Relaxed point defects in Fe3B (Pnma)

Each is one defect in a periodic cell, named by the atoms that it adds and removes. Nearby atoms may have rearranged, and its site needn't be the most stable one. Unless it was free, the lattice is the bulk crystal's, which may come from another functional.

One interstitial H atom (B16Fe48H, net moment 114.7 μB), relaxed in r2SCAN with the lattice free:
65
Lattice="-5.4836 -6.7107 0.0056 5.4831 0.0075 -8.6591 21.9382 0.011 -17.3149" pbc="T T T"
B 21.308 -5.024 -23.478
Fe 20.157 -3.72 -22.284
Fe 21.83 -1.659 -22.126
B 18.571 -5.035 -22.001
Fe 23.719 -0.369 -21.018
Fe 20.974 -2.985 -20.129
Fe 20.968 -0.375 -20.117
Fe 19.298 -5.026 -19.961
B 15.827 -5.031 -19.141
Fe 19.088 -1.686 -19.021
Fe 17.417 -6.343 -18.843
Fe 17.418 -3.723 -18.847
Fe 14.671 -6.335 -17.956
Fe 14.676 -3.719 -17.961
Fe 16.345 -1.677 -17.791
B 13.084 -5.026 -17.668
B 19.819 -1.675 -16.989
Fe 16.559 -5.031 -16.852
Fe 18.232 -2.985 -16.688
Fe 18.228 -0.369 -16.698
Fe 15.487 -2.983 -15.79
Fe 15.486 -0.374 -15.8
Fe 13.812 -5.024 -15.63
B 17.08 -1.678 -15.502
B 10.336 -5.057 -14.845
Fe 13.598 -1.681 -14.689
Fe 11.937 -6.344 -14.534
Fe 11.92 -3.733 -14.529
Fe 9.183 -6.346 -13.636
Fe 9.195 -3.737 -13.632
Fe 10.849 -1.599 -13.493
B 7.598 -5.035 -13.338
H 10.967 -3.357 -12.997
B 14.337 -1.679 -12.656
Fe 11.086 -5.114 -12.501
Fe 12.74 -2.976 -12.362
Fe 12.751 -0.367 -12.358
Fe 10.014 -2.98 -11.465
Fe 9.997 -0.37 -11.461
Fe 8.337 -5.033 -11.305
B 11.599 -1.657 -11.15
B 4.855 -5.036 -10.493
Fe 8.123 -1.689 -10.365
Fe 6.449 -6.34 -10.194
Fe 6.448 -3.73 -10.204
Fe 3.707 -6.345 -9.296
Fe 3.703 -3.729 -9.307
Fe 5.376 -1.683 -9.142
B 2.116 -5.039 -9.006
B 8.85 -1.688 -8.327
Fe 5.59 -5.037 -8.203
Fe 7.259 -2.995 -8.034
Fe 7.264 -0.379 -8.039
Fe 4.517 -0.371 -7.152
Fe 4.517 -2.991 -7.147
Fe 2.847 -5.028 -6.973
B 6.108 -1.682 -6.853
Fe 2.637 -1.687 -6.034
Fe 0.966 -6.338 -5.877
Fe 0.961 -3.729 -5.866
Fe -1.784 -6.344 -4.977
B 3.364 -1.679 -3.993
Fe 0.105 -5.054 -3.868
Fe 1.778 -2.994 -3.71
B 0.627 -1.69 -2.516

One interstitial C atom (B16CFe48, net moment 113.5 μB), relaxed in r2SCAN with the lattice free:
65
Lattice="-5.4605 -6.7103 0.0109 5.4514 -0.0074 8.7163 -21.8413 0.0291 -17.4104" pbc="T T T"
Fe -22.827 -2.941 -15.929
Fe -24.434 -5.116 -15.821
B -21.223 -1.65 -15.578
Fe -23.633 -6.331 -13.689
B -18.496 -1.661 -12.733
Fe -21.746 -5.026 -12.578
Fe -20.084 -2.972 -12.435
Fe -17.348 -2.968 -11.537
Fe -17.359 -0.348 -11.527
Fe -19.014 -5.021 -11.375
B -15.77 -1.657 -11.221
Fe -20.9 -6.321 -10.235
Fe -18.161 -6.353 -9.377
Fe -18.155 -3.703 -9.387
Fe -16.485 -1.654 -9.199
B -19.741 -5.022 -9.076
B -13.038 -1.689 -8.361
Fe -16.3 -5.045 -8.23
Fe -14.643 -2.987 -8.064
Fe -14.62 -0.368 -8.071
Fe -11.866 -2.987 -7.166
Fe -11.898 -0.372 -7.175
Fe -13.561 -5.029 -7
B -10.315 -1.644 -6.893
B -17.017 -5.059 -6.165
Fe -13.772 -1.673 -6.058
Fe -15.435 -6.33 -5.882
Fe -15.466 -3.716 -5.891
Fe -12.713 -6.335 -4.986
Fe -12.689 -3.715 -4.993
Fe -11.032 -1.658 -4.827
B -14.294 -5.014 -4.697
B -7.592 -1.68 -3.982
Fe -10.848 -5.049 -3.858
Fe -9.178 -3 -3.671
Fe -9.171 -0.35 -3.68
Fe -6.442 -2.994 -2.79
Fe -6.432 -0.381 -2.823
Fe -8.107 -5.059 -2.607
B -4.849 -1.691 -2.525
B -11.562 -5.045 -1.837
Fe -8.318 -1.682 -1.682
Fe -9.973 -6.355 -1.531
Fe -9.984 -3.735 -1.521
Fe -7.232 -6.333 -0.627
Fe -7.248 -3.731 -0.623
Fe -5.586 -1.677 -0.48
B -8.837 -5.042 -0.324
B -2.091 -1.626 0.218
Fe -5.346 -5.023 0.481
Fe -3.684 -2.965 0.592
Fe -3.7 -0.372 0.631
Fe -0.97 -0.389 1.528
C -2.745 -3.366 2.176
B -6.109 -5.053 2.521
Fe -4.521 -6.342 2.825
Fe -2.898 -1.587 2.764
Fe -4.505 -3.762 2.872
Fe -1.807 -3.766 3.76
Fe -0.145 -1.709 3.872
B -3.4 -5.106 4.135
Fe 1.741 -0.399 4.98
B -0.642 -5.04 6.878
Fe 2.616 -1.673 6.96
Fe 0.951 -3.738 7.143

One interstitial N atom (B16Fe48N, net moment 114.2 μB), relaxed in r2SCAN with the lattice free:
65
Lattice="5.4618 -6.7085 0.0194 5.4483 0.015 -8.7195 21.8406 0.0466 -17.41" pbc="T T T"
Fe 29.068 -2.913 -25.47
Fe 26.352 -0.344 -24.531
Fe 30.162 -4.981 -24.408
Fe 28.274 -3.682 -23.295
B 25.193 -1.615 -21.415
Fe 27.399 -4.964 -21.327
Fe 23.602 -0.312 -21.15
Fe 23.612 -2.927 -21.122
Fe 20.859 -0.305 -20.278
Fe 24.647 -4.968 -20.057
B 22.449 -1.63 -19.98
B 26.644 -4.91 -19.368
Fe 22.787 -3.681 -18.941
Fe 25.558 -6.252 -18.072
Fe 21.676 -1.724 -18.014
B 23.944 -4.974 -17.736
B 19.719 -1.684 -17.043
Fe 21.947 -4.991 -16.924
Fe 18.141 -2.944 -16.765
Fe 18.18 -0.327 -16.783
Fe 20.904 -2.945 -15.856
Fe 15.403 -0.326 -15.881
Fe 19.206 -4.977 -15.695
B 17.009 -1.623 -15.581
B 21.222 -4.988 -14.884
Fe 19.01 -1.645 -14.745
Fe 22.814 -6.299 -14.588
Fe 17.345 -3.671 -14.543
Fe 20.07 -6.294 -13.687
Fe 20.084 -3.677 -13.679
Fe 16.274 -1.633 -13.546
B 18.494 -4.986 -13.367
B 14.273 -1.66 -12.725
Fe 16.493 -5.013 -12.546
Fe 12.683 -2.969 -12.413
Fe 12.697 -0.351 -12.404
Fe 15.422 -2.975 -11.548
Fe 9.953 -0.347 -11.503
Fe 13.756 -5.001 -11.346
B 11.545 -1.658 -11.207
B 15.758 -5.023 -10.51
Fe 13.561 -1.669 -10.396
Fe 17.363 -6.32 -10.211
Fe 11.862 -3.701 -10.236
Fe 14.587 -6.319 -9.308
Fe 14.626 -3.701 -9.327
Fe 10.82 -1.655 -9.167
B 13.047 -4.962 -9.048
N 5.456 0.016 -8.71
B 8.823 -1.671 -8.355
Fe 11.09 -4.921 -8.077
Fe 7.209 -0.394 -8.02
Fe 9.98 -2.964 -7.15
B 6.122 -1.735 -6.723
B 10.318 -5.016 -6.112
Fe 8.12 -1.677 -6.035
Fe 11.908 -6.341 -5.813
Fe 9.155 -3.719 -4.969
Fe 9.165 -6.334 -4.941
Fe 5.368 -1.682 -4.765
B 7.574 -5.031 -4.677
Fe 4.492 -2.963 -2.797
Fe 2.605 -1.664 -1.684
Fe 6.415 -6.302 -1.561
Fe 3.699 -3.733 -0.622

One interstitial O atom (B16Fe48O, net moment 116.3 μB), relaxed in r2SCAN with the lattice free:
65
Lattice="5.4911 -6.717 0.0079 5.485 0.0061 -8.7241 21.9664 0.0237 -17.4322" pbc="T T T"
Fe 29.25 -2.948 -25.49
Fe 26.441 -0.388 -24.504
Fe 30.325 -5.004 -24.435
Fe 28.43 -3.71 -23.321
Fe 27.558 -4.996 -21.361
B 25.344 -1.65 -21.436
Fe 23.755 -2.962 -21.152
Fe 23.744 -0.351 -21.186
Fe 20.998 -0.329 -20.299
Fe 24.792 -5.011 -20.082
B 22.589 -1.66 -20.009
B 26.797 -4.949 -19.397
Fe 22.935 -3.716 -18.986
Fe 25.645 -6.285 -18.11
Fe 21.8 -1.821 -18.013
B 24.062 -4.993 -17.755
B 19.814 -1.715 -17.06
Fe 22.066 -4.989 -16.954
Fe 18.255 -2.97 -16.778
Fe 18.27 -0.347 -16.799
Fe 21.019 -2.963 -15.867
Fe 15.512 -0.344 -15.904
Fe 19.318 -5.007 -15.715
B 17.106 -1.651 -15.594
B 21.341 -5.014 -14.911
Fe 19.104 -1.67 -14.749
Fe 22.942 -6.321 -14.619
Fe 17.442 -3.699 -14.562
Fe 20.184 -6.322 -13.716
Fe 20.195 -3.704 -13.703
Fe 16.367 -1.652 -13.56
B 18.601 -5.015 -13.395
B 14.357 -1.671 -12.734
Fe 16.591 -5.034 -12.57
Fe 12.764 -2.982 -12.427
Fe 12.774 -0.364 -12.414
Fe 15.516 -2.987 -11.568
Fe 10.016 -0.365 -11.511
Fe 13.855 -5.016 -11.381
B 11.618 -1.672 -11.219
B 15.852 -5.035 -10.536
Fe 13.64 -1.679 -10.414
Fe 11.94 -3.723 -10.262
Fe 17.447 -6.342 -10.226
Fe 14.703 -3.716 -9.351
Fe 14.689 -6.339 -9.331
Fe 10.893 -1.697 -9.176
B 13.144 -4.971 -9.07
O 5.493 0.007 -8.715
B 8.896 -1.693 -8.375
Fe 11.158 -4.865 -8.116
Fe 7.314 -0.402 -8.02
Fe 10.024 -2.97 -7.144
B 6.161 -1.738 -6.733
B 10.37 -5.026 -6.121
Fe 8.166 -1.675 -6.048
Fe 11.96 -6.357 -5.831
Fe 9.204 -3.724 -4.978
Fe 9.215 -6.335 -4.943
Fe 5.4 -1.69 -4.769
B 7.615 -5.036 -4.694
Fe 4.528 -2.976 -2.809
Fe 2.634 -1.682 -1.695
Fe 6.517 -6.298 -1.626
Fe 3.709 -3.738 -0.64

One interstitial F atom (B16FFe48, net moment 116.1 μB), relaxed in r2SCAN with the lattice free:
65
Lattice="5.5131 -6.708 -0.014 5.5161 -0.0147 -8.7458 22.0691 -0.021 -17.4894" pbc="T T T"
Fe 29.401 -2.996 -25.567
Fe 30.455 -5.05 -24.52
Fe 26.481 -0.455 -24.508
Fe 28.562 -3.748 -23.407
B 25.467 -1.709 -21.5
Fe 27.686 -5.035 -21.441
Fe 23.86 -0.415 -21.271
Fe 23.874 -3.018 -21.22
Fe 21.116 -0.38 -20.352
Fe 24.913 -5.079 -20.163
B 22.708 -1.705 -20.066
B 26.928 -5.027 -19.451
Fe 23.058 -3.764 -19.066
Fe 25.678 -6.337 -18.204
Fe 21.895 -1.952 -18.08
B 24.152 -5.017 -17.801
B 19.908 -1.733 -17.135
Fe 22.161 -4.992 -17.019
Fe 18.328 -0.388 -16.851
Fe 18.361 -3.001 -16.828
Fe 15.601 -0.381 -15.955
Fe 21.109 -2.986 -15.924
Fe 19.409 -5.042 -15.76
B 17.185 -1.698 -15.639
B 21.438 -5.037 -14.975
Fe 19.17 -1.71 -14.781
Fe 23.043 -6.343 -14.69
Fe 17.518 -3.73 -14.605
Fe 20.284 -6.348 -13.772
Fe 20.286 -3.735 -13.76
Fe 16.443 -1.692 -13.606
B 18.688 -5.048 -13.459
B 14.427 -1.694 -12.772
Fe 16.671 -5.051 -12.624
Fe 12.828 -3.007 -12.47
Fe 12.83 -0.394 -12.459
Fe 15.597 -3.013 -11.626
Fe 10.071 -0.4 -11.541
Fe 13.945 -5.033 -11.449
B 11.676 -1.706 -11.256
B 15.93 -5.045 -10.591
Fe 13.705 -1.701 -10.47
Fe 17.514 -6.362 -10.275
Fe 12.005 -3.757 -10.307
Fe 14.787 -6.355 -9.38
Fe 14.753 -3.741 -9.403
Fe 10.953 -1.751 -9.212
B 13.207 -5.01 -9.096
F 5.524 -0.014 -8.736
B 8.963 -1.725 -8.429
Fe 11.22 -4.79 -8.151
Fe 7.436 -0.406 -8.026
Fe 10.056 -2.978 -7.165
B 6.187 -1.716 -6.779
B 10.406 -5.038 -6.165
Fe 8.201 -1.664 -6.068
Fe 11.998 -6.363 -5.879
Fe 9.254 -6.328 -4.959
Fe 9.24 -3.724 -5.011
Fe 5.428 -1.708 -4.79
B 7.647 -5.034 -4.731
Fe 4.552 -2.994 -2.823
Fe 6.633 -6.287 -1.722
Fe 2.659 -1.693 -1.711
Fe 3.714 -3.747 -0.663

One interstitial Ni atom (B16Fe48Ni, net moment 116.7 μB), relaxed in r2SCAN with the lattice free:
65
Lattice="-5.5438 -6.6992 0.0462 5.4676 0 8.7349 -22.0228 0 -17.3773" pbc="T T T"
Fe -23.007 -2.976 -15.906
Fe -24.672 -5.036 -15.771
B -21.427 -1.675 -15.566
Fe -23.649 -6.466 -13.728
B -18.668 -1.685 -12.738
Fe -21.728 -5.036 -12.549
Fe -20.27 -2.985 -12.4
Fe -17.565 -2.95 -11.48
Fe -17.602 -0.347 -11.494
Fe -19.203 -5.036 -11.353
B -15.957 -1.641 -11.209
Fe -21.174 -6.315 -10.228
Fe -18.41 -6.348 -9.33
Fe -18.41 -3.724 -9.33
Fe -16.73 -1.625 -9.163
B -20.015 -5.036 -9.027
B -13.206 -1.679 -8.357
Fe -16.514 -5.036 -8.203
Fe -14.8 -0.356 -8.062
Fe -14.812 -2.963 -8.034
Fe -11.996 -0.397 -7.217
Fe -12.057 -2.982 -7.148
Fe -13.728 -5.036 -6.958
B -10.415 -1.698 -6.878
B -17.184 -5.036 -6.208
Fe -13.93 -1.634 -6.032
Fe -15.58 -6.348 -5.88
Fe -15.58 -3.724 -5.88
Fe -12.847 -6.362 -4.963
Fe -12.847 -3.71 -4.963
Fe -11.136 -1.738 -4.793
B -14.399 -5.036 -4.701
B -7.657 -1.689 -4.049
Fe -11.047 -5.036 -3.803
Fe -9.259 -0.389 -3.712
Fe -9.288 -2.957 -3.634
Fe -6.59 -3.026 -2.805
Fe -6.554 -0.423 -2.792
B -4.946 -1.732 -2.52
Fe -8.521 -5.036 -2.273
B -11.772 -5.036 -1.761
Fe -8.465 -1.696 -1.662
Fe -10.228 -6.398 -1.419
Fe -10.228 -3.675 -1.419
Fe -7.402 -6.339 -0.559
Fe -7.402 -3.734 -0.559
Fe -5.718 -1.749 -0.475
B -9.045 -5.036 -0.198
B -2.194 -1.694 0.331
Fe -5.478 -5.036 0.484
Fe -3.788 -3.018 0.626
Fe -3.8 -0.41 0.655
Fe -1.045 -0.392 1.54
B -6.249 -5.036 2.546
Fe -2.918 -1.74 2.657
Fe -4.671 -6.358 2.794
Fe -4.671 -3.714 2.794
Fe -1.626 -3.607 3.649
Fe -0.125 -1.635 3.895
Ni -3.33 -5.036 4.094
Fe 1.724 -0.416 5.055
B -1.625 -5.036 5.176
B -0.848 -5.036 6.811
Fe 2.547 -1.678 7.027
Fe 0.849 -3.757 7.15

One interstitial Zn atom (B16Fe48Zn, net moment 114.8 μB), relaxed in r2SCAN with the lattice free:
65
Lattice="-5.5292 -6.7414 0.0395 5.4956 -0.0254 8.711 -22.0675 0.0652 -17.3705" pbc="T T T"
Fe -22.996 -2.937 -15.815
Fe -24.75 -4.942 -15.591
B -21.414 -1.612 -15.523
Fe -23.859 -6.267 -13.538
B -18.698 -1.624 -12.615
Fe -21.961 -4.962 -12.503
Fe -20.295 -2.936 -12.337
Fe -17.504 -2.927 -11.419
Fe -17.52 -0.307 -11.432
Fe -19.196 -4.994 -11.274
B -15.897 -1.616 -11.165
Fe -21.088 -6.285 -10.173
Fe -18.373 -6.284 -9.287
Fe -18.264 -3.703 -9.277
Fe -16.627 -1.597 -9.127
B -19.932 -4.991 -8.968
B -13.191 -1.615 -8.345
Fe -16.412 -5.08 -8.132
Fe -14.771 -2.945 -8.03
Fe -14.775 -0.323 -8.023
Fe -12.264 -0.177 -7.079
Fe -12.366 -3.073 -6.958
Fe -13.708 -5.091 -6.949
Zn -10.513 -1.649 -6.907
B -17.222 -4.968 -6.092
Fe -13.961 -1.597 -5.923
Fe -15.638 -6.273 -5.783
Fe -15.559 -3.687 -5.838
Fe -12.847 -6.341 -4.896
Fe -12.845 -3.736 -4.828
B -14.445 -5.022 -4.594
Fe -11.191 -1.649 -4.637
B -7.655 -1.644 -3.982
Fe -10.917 -5.009 -3.802
Fe -9.27 -2.955 -3.709
Fe -9.267 -0.329 -3.687
Fe -6.491 -2.96 -2.803
Fe -6.487 -0.329 -2.818
Fe -8.164 -4.978 -2.605
B -4.872 -1.648 -2.526
B -11.658 -5.038 -1.775
Fe -8.392 -1.661 -1.675
Fe -10.04 -6.314 -1.506
Fe -10.054 -3.701 -1.478
Fe -7.271 -6.317 -0.606
Fe -7.285 -3.71 -0.598
Fe -5.738 -1.513 -0.622
B -8.895 -5.014 -0.292
B -5.462 -3.215 0.319
B -2.036 -1.629 0.338
Fe -5.371 -5.151 0.626
Fe -3.493 -3.034 0.618
Fe -3.603 -0.294 0.602
Fe -0.937 -0.367 1.579
B -6.215 -5.1 2.631
Fe -2.777 -1.675 2.662
Fe -4.555 -6.383 2.909
Fe -4.613 -3.8 2.851
Fe -1.803 -3.721 3.761
Fe -0.114 -1.687 3.902
B -3.406 -5.032 4.074
Fe 1.791 -0.362 5.032
B -0.645 -5.062 6.869
Fe 2.65 -1.702 7.031
Fe 0.919 -3.719 7.245

One interstitial Co atom (B16CoFe48, net moment 117.3 μB), relaxed in r2SCAN with the lattice free:
65
Lattice="-5.5467 -6.6931 -0.0444 5.4731 0 -8.7427 22.0396 0 -17.3967" pbc="T T T"
B 21.359 -5.012 -23.694
Fe 20.286 -3.684 -22.449
B 18.643 -4.978 -22.164
Fe 22.222 -1.675 -21.927
Fe 23.929 -0.314 -21.067
Fe 21.103 -2.978 -20.205
Fe 21.103 -0.372 -20.205
Fe 19.417 -4.96 -20.115
B 15.895 -5.012 -19.31
Fe 19.179 -1.675 -19.16
Fe 17.5 -6.296 -18.988
Fe 17.485 -3.688 -19.013
Fe 14.681 -3.73 -18.174
Fe 14.748 -6.31 -18.101
Fe 16.336 -1.675 -18.047
B 13.101 -5.033 -17.827
B 19.962 -1.675 -17.104
Fe 16.615 -4.972 -16.984
Fe 18.383 -2.987 -16.852
Fe 18.383 -0.363 -16.852
Fe 15.322 -3.099 -15.989
Fe 15.322 -0.251 -15.989
Fe 13.818 -5.071 -15.74
Co 17.021 -1.675 -15.596
B 10.34 -5.031 -14.996
Fe 13.389 -1.675 -14.799
Fe 11.939 -3.725 -14.659
Fe 11.975 -6.298 -14.586
B 15.316 -1.675 -14.465
Fe 9.267 -6.359 -13.75
Fe 9.234 -3.762 -13.738
Fe 10.863 -1.675 -13.621
B 7.623 -5.065 -13.466
B 14.545 -1.675 -12.825
Fe 11.147 -5.03 -12.606
Fe 12.845 -2.953 -12.488
Fe 12.845 -0.398 -12.488
Fe 10.082 -2.987 -11.59
Fe 10.082 -0.363 -11.59
Fe 8.397 -5.083 -11.417
B 11.688 -1.675 -11.29
B 4.875 -5.032 -10.612
Fe 8.18 -1.675 -10.463
Fe 6.466 -6.356 -10.315
Fe 6.48 -3.747 -10.29
Fe 3.661 -6.313 -9.475
Fe 3.728 -3.733 -9.403
Fe 5.401 -1.675 -9.213
B 2.081 -5.01 -9.129
B 8.847 -1.675 -8.466
Fe 5.596 -5.072 -8.286
Fe 7.246 -2.987 -8.133
Fe 7.246 -0.363 -8.133
Fe 4.509 -3.003 -7.216
Fe 4.509 -0.347 -7.216
Fe 2.798 -4.972 -7.042
B 6.062 -1.675 -6.957
Fe 0.919 -6.318 -5.96
Fe 2.708 -1.675 -6.028
Fe 0.955 -3.745 -5.887
Fe -1.786 -6.282 -5.04
B 3.436 -1.675 -4
Fe 0.127 -5.014 -3.908
Fe 1.889 -3.037 -3.67
B 0.705 -1.675 -2.453
